Relaxed surfaces of Na5Al32Ge4 (P4mm)

Miller indices refer to the conventional cell with roughly a = 4.0 Å, c = 45.0 Å. A slab's termination, or an adsorbate's site, needn't be the most stable one. Unless it was free, the lattice is the bulk crystal's, which may come from another functional.

A (116) slab (128 Al, 16 Ge and 20 Na atoms, net moment 0.5 μB), relaxed in r2SCAN+rVV10 with the first 64 atoms held:
164
Lattice="5.7048 0 0 0 48.0128 0 0 0 25.346" pbc="T T F"
Al 1.426 14.119 10.707
Al 4.279 14.119 10.707
Al 1.426 22.478 10.843
Al 4.279 22.478 10.843
Al 1.426 30.876 10.994
Al 4.279 30.876 10.994
Al 1.426 38.888 10.998
Al 4.279 38.888 10.998
Al 0 3.363 11.183
Al 2.852 3.458 11.219
Al 0 11.777 11.34
Al 2.852 11.775 11.339
Na 2.852 35.846 11.364
Na 0 43.985 11.416
Al 0 20.136 11.476
Al 2.852 20.133 11.475
Al 0 28.445 11.593
Al 2.852 28.555 11.635
Al 1.426 1.039 11.823
Al 4.279 1.039 11.823
Ge 0 36.88 11.759
Al 1.426 9.432 11.972
Al 4.279 9.432 11.972
Al 1.426 17.792 12.108
Al 4.279 17.792 12.108
Al 1.426 26.147 12.243
Al 4.279 26.147 12.243
Na 2.852 46.023 12.194
Al 0 7.083 12.602
Al 2.852 7.093 12.606
Ge 0 46.969 12.554
Al 0 15.447 12.74
Al 2.852 15.448 12.74
Al 0 23.812 12.879
Al 2.852 23.797 12.873
Ge 0 31.931 12.923
Ge 2.852 39.886 12.905
Al 1.426 4.744 13.236
Al 4.279 4.744 13.236
Na 2.852 32.906 13.295
Na 0 40.892 13.289
Al 1.426 13.102 13.372
Al 4.279 13.102 13.372
Al 1.426 21.461 13.508
Al 4.279 21.461 13.508
Al 1.426 29.859 13.659
Al 4.279 29.859 13.659
Al 1.426 37.871 13.663
Al 4.279 37.871 13.663
Al 2.852 2.346 13.848
Al 0 2.441 13.884
Al 0 10.758 14.004
Al 2.852 10.76 14.005
Na 0 34.829 14.029
Al 0 19.117 14.14
Al 2.852 19.119 14.141
Na 2.852 42.968 14.081
Al 2.852 27.428 14.258
Al 0 27.538 14.3
Ge 2.852 35.863 14.424
Al 1.426 0.023 14.488
Al 4.279 0.023 14.488
Al 1.426 8.415 14.637
Al 4.279 8.415 14.637
Na 0 42.242 6.649
Ge 0 33.58 7.406
Al 0 17.288 7.475
Al 2.852 17.29 7.478
Ge 2.852 41.93 7.53
Al 2.852 25.65 7.597
Al 0 25.652 7.611
Na 2.852 34.666 7.564
Al 1.441 6.616 7.96
Al 4.264 6.616 7.96
Al 1.426 14.981 8.034
Al 4.279 14.981 8.034
Al 1.426 23.357 8.19
Al 4.279 23.357 8.19
Al 1.448 31.81 8.367
Al 4.257 31.81 8.367
Al 1.427 40.047 8.355
Al 4.278 40.047 8.355
Al 0 4.341 8.513
Al 2.852 4.298 8.541
Na 0 36.88 8.466
Na 2.852 44.838 8.495
Al 0 12.701 8.676
Al 2.852 12.701 8.672
Al 0 21.081 8.791
Al 2.852 21.074 8.813
Al 2.852 29.45 8.933
Al 0 29.505 9.028
Ge 2.852 37.953 8.953
Al 1.399 2.077 9.177
Al 4.306 2.077 9.177
Al 1.426 10.401 9.309
Al 4.279 10.401 9.309
Al 1.427 18.788 9.395
Al 4.278 18.788 9.395
Al 1.434 27.149 9.507
Al 4.271 27.149 9.507
Na 0 47.178 9.458
Ge 2.852 47.993 9.743
Al 0 8.095 9.877
Al 2.852 8.096 9.889
Al 0 16.432 10.081
Al 2.852 16.432 10.088
Al 0 24.802 10.223
Al 2.852 24.804 10.216
Ge 2.852 32.934 10.273
Ge 0 40.954 10.336
Na 0 33.948 10.529
Al 1.425 5.747 10.579
Al 4.28 5.747 10.579
Na 2.852 41.929 10.615
Al 1.427 16.793 14.762
Al 4.278 16.793 14.762
Al 1.421 25.159 14.903
Al 4.284 25.159 14.903
Na 0 45.04 15.001
Ge 2.852 45.973 15.216
Al 0 6.096 15.257
Al 2.852 6.095 15.26
Al 0 14.443 15.469
Al 2.852 14.444 15.475
Al 0 22.819 15.6
Al 2.852 22.817 15.585
Ge 2.852 30.911 15.706
Ge 0 38.882 15.696
Al 1.432 3.748 15.967
Al 4.273 3.748 15.967
Al 1.427 12.129 16.042
Al 4.278 12.129 16.042
Na 2.852 39.755 16.08
Al 1.424 20.521 16.173
Al 4.281 20.521 16.173
Na 0 31.949 16.201
Al 1.398 28.85 16.295
Al 4.307 28.85 16.295
Al 1.425 36.804 16.39
Al 4.28 36.804 16.39
Al 0 1.405 16.468
Al 2.852 1.453 16.548
Al 0 9.841 16.686
Al 2.852 9.846 16.671
Al 0 18.236 16.794
Al 2.852 18.239 16.8
Al 2.852 26.632 16.937
Al 0 26.595 16.971
Na 0 42.138 16.992
Na 2.852 33.961 17.119
Ge 0 34.932 17.127
Al 1.441 47.127 17.118
Al 4.264 47.127 17.118
Al 1.427 7.557 17.301
Al 4.277 7.557 17.301
Al 1.425 15.937 17.377
Al 4.28 15.937 17.377
Al 1.441 24.318 17.52
Al 4.264 24.318 17.52
Al 0 5.262 17.87
Al 2.852 5.262 17.879
Ge 0 45.352 18.121
Na 2.852 44.526 18.267

A (101) slab (96 Al, 12 Ge and 15 Na atoms, net moment 0.6 μB), relaxed in r2SCAN+rVV10 with the first 53 atoms held:
123
Lattice="4.0339 0 0 0 45.04 0 0 0 28.3911" pbc="T T F"
Al 0 4.36 11.669
Al 2.017 6.295 11.843
Al 2.017 28.053 11.775
Al 0 29.961 11.946
Al 0 8.309 12.024
Al 2.017 32.011 12.131
Al 2.017 10.26 12.2
Ge 0 33.677 12.281
Al 0 12.222 12.376
Al 2.017 14.178 12.552
Na 0 36.767 12.558
Al 0 16.135 12.728
Al 2.017 39.467 12.801
Al 2.017 18.093 12.904
Ge 0 41.074 12.946
Al 0 20.05 13.08
Na 0 44.359 13.241
Al 2.017 22.007 13.256
Al 0 23.961 13.432
Ge 0 2.5 13.527
Al 2.017 25.925 13.609
Al 2.017 4.179 13.678
Al 0 27.873 13.784
Al 0 6.216 13.861
Al 2.017 8.128 14.033
Al 2.017 29.898 13.966
Al 0 31.83 14.14
Al 0 10.09 14.21
Al 2.017 12.041 14.385
Na 2.017 34.536 14.383
Al 0 14 14.561
Al 2.017 15.954 14.737
Ge 2.017 37.689 14.666
Al 0 39.287 14.81
Al 0 17.911 14.913
Al 2.017 19.87 15.089
Na 2.017 41.966 15.051
Al 0 21.824 15.265
Na 2.017 1.311 15.445
Al 2.017 23.781 15.441
Al 0 25.729 15.616
Al 0 3.998 15.687
Al 2.017 27.692 15.793
Al 2.017 5.933 15.861
Al 0 7.948 16.042
Al 0 29.6 15.964
Al 2.017 31.649 16.148
Al 2.017 9.898 16.218
Ge 0 33.316 16.298
Al 0 11.861 16.394
Al 2.017 13.817 16.57
Na 0 36.406 16.576
Al 0 15.774 16.746
Na 2.017 2.721 7.018
Al 0 5.037 7.673
Al 2.017 6.807 7.887
Al 0 8.741 8.013
Al 2.017 10.69 8.211
Al 0 12.625 8.371
Al 2.017 14.581 8.558
Al 0 16.514 8.724
Al 2.017 18.463 8.896
Al 0 20.414 9.074
Na 0 44.926 9.119
Ge 0 2.938 9.323
Al 2.017 22.347 9.257
Al 0 24.314 9.421
Al 2.017 26.263 9.612
Al 2.017 4.588 9.663
Al 0 28.227 9.748
Al 0 6.622 9.893
Al 2.017 8.549 10.036
Al 2.017 30.217 9.976
Al 0 32.061 10.141
Al 0 10.488 10.208
Na 2.017 34.887 10.194
Al 2.017 12.43 10.382
Al 0 14.377 10.557
Ge 2.017 38.102 10.56
Al 2.017 16.328 10.737
Al 0 18.279 10.907
Al 0 39.451 10.87
Na 2.017 42.163 10.86
Al 2.017 20.234 11.09
Na 2.017 1.73 11.345
Al 0 22.185 11.258
Al 2.017 24.14 11.434
Al 0 26.089 11.609
Al 2.017 17.728 16.914
Al 2.017 39.035 16.914
Al 0 19.682 17.082
Ge 0 40.647 17.084
Al 2.017 21.642 17.259
Al 0 23.579 17.432
Na 0 44.239 17.368
Al 2.017 25.543 17.6
Ge 0 2.293 17.658
Al 2.017 3.823 17.714
Al 0 27.507 17.791
Al 0 5.818 17.868
Al 2.017 7.742 18.03
Al 2.017 29.525 17.973
Al 0 9.716 18.219
Al 0 31.495 18.164
Al 2.017 11.681 18.398
Na 2.017 34.086 18.491
Al 0 13.629 18.573
Ge 2.017 37.104 18.749
Al 2.017 15.6 18.752
Al 0 17.552 18.933
Al 0 38.768 18.946
Al 2.017 19.5 19.088
Al 0 21.467 19.269
Al 2.017 23.412 19.446
Na 2.017 41.441 19.446
Al 0 25.369 19.611
Al 2.017 27.335 19.776
Al 0 29.258 19.962
Al 2.017 31.236 20.196
Ge 0 32.746 20.437
Na 0 35.862 20.8
Al 2.017 38.64 20.84
Ge 0 40.003 21.232

A (115) slab (128 Al, 16 Ge and 20 Na atoms, net moment 0.9 μB), relaxed in r2SCAN+rVV10 with the first 62 atoms held:
164
Lattice="5.7048 0 0 2.8524 47.0715 0 0 0 25.3846" pbc="T T F"
Al 1.426 8.324 10.92
Al 4.279 8.324 10.92
Na 2.852 31.835 10.913
Al 2.852 22.717 11.007
Al 5.705 22.732 11.012
Al 4.279 36.813 10.999
Al 7.131 36.813 10.999
Na 2.852 41.926 11.128
Al 4.279 47.008 11.247
Al 7.131 47.008 11.247
Al 2.852 14.374 11.347
Al 5.705 14.373 11.347
Al 4.279 28.814 11.449
Al 7.131 28.814 11.449
Na 5.705 33.797 11.536
Al 2.852 6.025 11.686
Al 5.705 6.014 11.683
Al 1.426 20.421 11.773
Al 4.279 20.421 11.773
Na 5.705 44.005 11.789
Ge 2.852 34.852 11.872
Al 1.426 12.068 12.111
Al 4.279 12.068 12.111
Ge 2.852 44.969 12.095
Al 2.852 26.421 12.184
Al 5.705 26.533 12.22
Al 1.426 3.715 12.448
Al 4.279 3.715 12.448
Al 2.852 18.119 12.538
Al 5.705 18.116 12.537
Ge 5.705 37.918 12.847
Al 2.852 9.766 12.875
Al 5.705 9.764 12.875
Al 4.279 24.163 12.963
Al 7.131 24.163 12.963
Al 2.852 1.356 13.195
Al 5.705 1.453 13.226
Na 2.852 38.944 13.173
Al 1.426 15.814 13.302
Al 4.279 15.814 13.302
Ge 2.852 29.976 13.315
Al 1.426 7.46 13.639
Al 4.279 7.46 13.639
Na 5.705 30.971 13.631
Al 2.852 21.868 13.73
Al 5.705 21.853 13.725
Al 4.279 35.949 13.717
Al 7.131 35.949 13.717
Na 5.705 41.061 13.846
Al 4.279 46.144 13.965
Al 7.131 46.144 13.965
Al 2.852 13.509 14.065
Al 5.705 13.509 14.066
Al 4.279 27.95 14.167
Al 7.131 27.95 14.167
Na 2.852 32.933 14.255
Al 2.852 5.15 14.401
Al 5.705 5.161 14.404
Al 1.426 19.557 14.492
Al 4.279 19.557 14.492
Na 2.852 43.141 14.507
Ge 5.705 33.988 14.59
Na 2.853 39.869 6.417
Ge 5.705 39.651 7.355
Al 2.852 11.308 7.511
Al 5.705 11.309 7.515
Al 4.266 25.716 7.605
Al 7.144 25.716 7.605
Al 5.705 3.03 7.816
Ge 2.852 31.406 7.79
Al 2.852 2.984 7.855
Al 1.425 17.385 7.924
Al 4.28 17.385 7.924
Na 5.705 32.474 7.855
Na 5.705 42.605 8.135
Al 1.425 9.044 8.224
Al 4.28 9.044 8.224
Al 5.705 23.429 8.279
Al 2.852 23.455 8.325
Al 4.274 37.821 8.292
Al 7.136 37.821 8.291
Al 1.4 0.775 8.576
Al 4.305 0.776 8.576
Al 2.853 15.136 8.649
Al 5.705 15.137 8.645
Na 2.852 34.661 8.601
Al 4.302 29.661 8.788
Al 7.108 29.661 8.788
Al 2.852 6.823 8.97
Al 5.705 6.812 8.959
Ge 5.705 35.767 9.022
Na 2.853 44.968 8.995
Al 1.425 21.222 9.056
Al 4.28 21.222 9.056
Ge 5.705 45.779 9.225
Al 1.426 12.889 9.356
Al 4.279 12.889 9.356
Al 5.705 27.314 9.351
Al 2.852 27.356 9.493
Al 1.433 4.57 9.689
Al 4.272 4.57 9.689
Al 2.852 18.973 9.753
Al 5.705 18.968 9.763
Al 2.853 10.599 10.177
Al 5.705 10.593 10.173
Ge 2.852 38.838 10.226
Al 4.289 25.006 10.259
Al 7.121 25.006 10.258
Na 5.705 39.826 10.432
Al 5.705 2.228 10.519
Al 2.852 2.281 10.52
Al 1.428 16.671 10.596
Al 4.277 16.671 10.596
Ge 5.705 30.842 10.656
Al 1.425 11.212 14.816
Al 4.28 11.212 14.816
Ge 5.705 44.087 14.752
Al 5.705 25.595 14.882
Al 2.852 25.66 14.889
Al 1.436 2.877 15.152
Al 4.269 2.877 15.152
Al 2.853 17.29 15.24
Al 5.704 17.284 15.235
Al 2.853 8.917 15.648
Al 5.705 8.911 15.655
Al 1.419 23.309 15.721
Al 4.285 23.309 15.721
Ge 2.852 37.066 15.695
Al 5.705 0.52 15.918
Al 2.852 0.562 16.042
Na 5.705 37.893 15.986
Al 1.426 14.995 16.058
Al 4.279 14.996 16.057
Ge 5.705 29.157 16.161
Al 1.426 6.661 16.358
Al 4.279 6.661 16.358
Al 5.705 21.058 16.441
Al 2.853 21.067 16.454
Al 4.28 35.029 16.512
Al 7.129 35.029 16.513
Na 2.852 30.192 16.596
Al 4.292 45.283 16.595
Al 7.118 45.283 16.595
Al 2.853 12.749 16.767
Al 5.705 12.749 16.763
Al 4.25 27.125 16.829
Al 7.16 27.125 16.829
Na 2.854 40.646 16.856
Al 2.853 4.449 17.126
Al 5.705 4.431 17.095
Al 1.428 18.838 17.191
Al 4.277 18.839 17.191
Na 5.705 32.229 17.394
Ge 2.852 33.204 17.353
Al 1.426 10.499 17.488
Al 4.278 10.499 17.488
Al 5.705 24.912 17.539
Al 2.853 24.872 17.584
Al 1.414 2.161 17.799
Al 4.291 2.161 17.799
Ge 2.852 43.603 17.764
Al 2.852 16.572 17.899
Al 5.705 16.576 17.902
Na 5.705 43.666 18.895

A (115) slab (128 Al, 16 Ge and 20 Na atoms, net moment 0.2 μB), relaxed in r2SCAN+rVV10 with the first 64 atoms held:
164
Lattice="5.7048 0 0 2.8524 47.0715 0 0 0 25.4651" pbc="T T F"
Al 2.852 4.813 10.875
Al 5.705 4.91 10.906
Na 2.852 42.401 10.853
Al 1.426 19.271 10.982
Al 4.279 19.271 10.982
Ge 2.852 33.433 10.995
Al 1.426 10.917 11.319
Al 4.279 10.917 11.319
Na 5.705 34.428 11.311
Al 2.852 25.325 11.41
Al 5.705 25.31 11.405
Al 4.279 39.406 11.397
Al 7.131 39.406 11.397
Na 5.705 44.518 11.526
Al 1.426 2.529 11.645
Al 4.279 2.529 11.645
Al 2.852 16.965 11.745
Al 5.705 16.966 11.746
Al 4.279 31.407 11.847
Al 7.131 31.407 11.847
Na 2.852 36.39 11.935
Al 2.852 8.607 12.081
Al 5.705 8.618 12.084
Al 1.426 23.014 12.172
Al 4.279 23.014 12.172
Na 2.852 46.598 12.187
Ge 5.705 37.445 12.27
Ge 2.852 0.491 12.494
Al 1.426 14.661 12.509
Al 4.279 14.661 12.509
Al 5.705 29.014 12.583
Al 2.852 29.126 12.618
Al 1.426 6.308 12.847
Al 4.279 6.308 12.847
Al 2.852 20.709 12.935
Al 5.705 20.711 12.936
Ge 2.852 40.511 13.245
Al 2.852 12.356 13.273
Al 5.705 12.358 13.274
Al 4.279 26.756 13.361
Al 7.131 26.756 13.361
Al 5.705 3.949 13.593
Al 2.852 4.046 13.624
Na 5.705 41.537 13.571
Al 1.426 18.407 13.7
Al 4.279 18.407 13.7
Ge 5.705 32.569 13.713
Al 1.426 10.052 14.037
Al 4.279 10.052 14.037
Na 2.852 33.564 14.029
Al 2.852 24.446 14.123
Al 5.705 24.461 14.128
Al 4.279 38.542 14.115
Al 7.131 38.542 14.115
Na 2.852 43.654 14.244
Al 1.426 1.665 14.364
Al 4.279 1.665 14.364
Al 2.852 16.102 14.464
Al 5.705 16.101 14.464
Al 4.279 30.543 14.565
Al 7.131 30.543 14.565
Na 5.705 35.526 14.653
Al 5.705 7.743 14.799
Al 2.852 7.753 14.803
Na 5.705 42.496 6.852
Al 1.414 7.865 7.487
Al 4.291 7.865 7.487
Al 5.705 22.244 7.574
Al 2.852 22.258 7.575
Ge 2.853 42.25 7.764
Al 2.853 13.938 7.897
Al 5.705 13.932 7.896
Al 4.29 28.329 7.999
Al 7.12 28.328 7.999
Al 2.852 5.618 8.163
Al 5.705 5.581 8.193
Ge 5.705 34.013 8.18
Na 2.852 35.078 8.232
Al 1.43 19.986 8.275
Al 4.275 19.986 8.275
Al 1.429 11.684 8.619
Al 4.275 11.684 8.619
Na 2.852 45.198 8.568
Al 2.852 26.06 8.681
Al 5.705 26.085 8.736
Al 4.279 40.416 8.692
Al 7.132 40.417 8.693
Al 1.452 3.402 8.953
Al 4.253 3.402 8.953
Al 2.852 17.764 9.034
Al 5.705 17.762 9.026
Na 5.705 37.25 9.01
Al 4.262 32.249 9.159
Al 7.148 32.249 9.159
Al 2.853 9.438 9.322
Al 5.705 9.442 9.333
Na 2.853 0.516 9.398
Al 4.276 23.832 9.406
Al 7.133 23.832 9.406
Ge 2.852 38.362 9.411
Ge 5.705 1.339 9.628
Al 1.427 15.502 9.737
Al 4.279 15.502 9.736
Al 2.852 29.918 9.749
Al 5.705 29.96 9.883
Al 1.43 7.143 10.145
Al 4.274 7.143 10.145
Al 2.852 21.539 10.235
Al 5.705 21.544 10.238
Al 2.852 13.204 10.562
Al 5.705 13.208 10.565
Ge 5.705 41.433 10.621
Al 4.264 27.616 10.66
Al 7.145 27.615 10.661
Al 1.426 22.159 14.887
Al 4.279 22.16 14.887
Ge 2.853 36.546 14.917
Na 5.705 45.776 15.036
Al 1.428 13.82 15.204
Al 4.277 13.82 15.204
Ge 2.853 46.713 15.2
Al 2.853 28.188 15.271
Al 5.705 28.248 15.279
Al 1.423 5.458 15.639
Al 4.282 5.457 15.639
Al 2.852 19.852 15.703
Al 5.705 19.853 15.71
Al 2.852 11.526 16.047
Al 5.705 11.534 16.036
Al 4.271 25.902 16.11
Al 7.139 25.901 16.11
Ge 5.705 39.641 16.086
Al 2.852 3.139 16.257
Al 5.705 3.198 16.337
Al 1.43 17.596 16.413
Al 4.275 17.597 16.414
Na 2.853 40.534 16.428
Ge 2.853 31.741 16.557
Al 1.426 9.286 16.745
Al 4.279 9.286 16.745
Al 2.852 23.657 16.832
Al 5.705 23.669 16.849
Al 4.269 37.593 16.867
Al 7.141 37.593 16.867
Al 1.411 0.897 17.036
Al 4.294 0.897 17.036
Na 5.705 32.775 16.997
Al 2.852 15.368 17.164
Al 5.705 15.37 17.163
Al 4.315 29.713 17.22
Al 7.095 29.714 17.22
Na 5.706 43.035 17.203
Al 2.852 7.044 17.465
Al 5.705 7.043 17.468
Al 1.427 21.414 17.558
Al 4.278 21.413 17.558
Ge 5.705 35.781 17.725
Na 2.853 34.814 17.785
Al 1.427 13.107 17.873
Al 4.278 13.107 17.873
Al 2.853 27.499 17.926
Al 5.705 27.451 17.973
Ge 5.705 46.254 18.139
Na 2.852 45.51 18.454
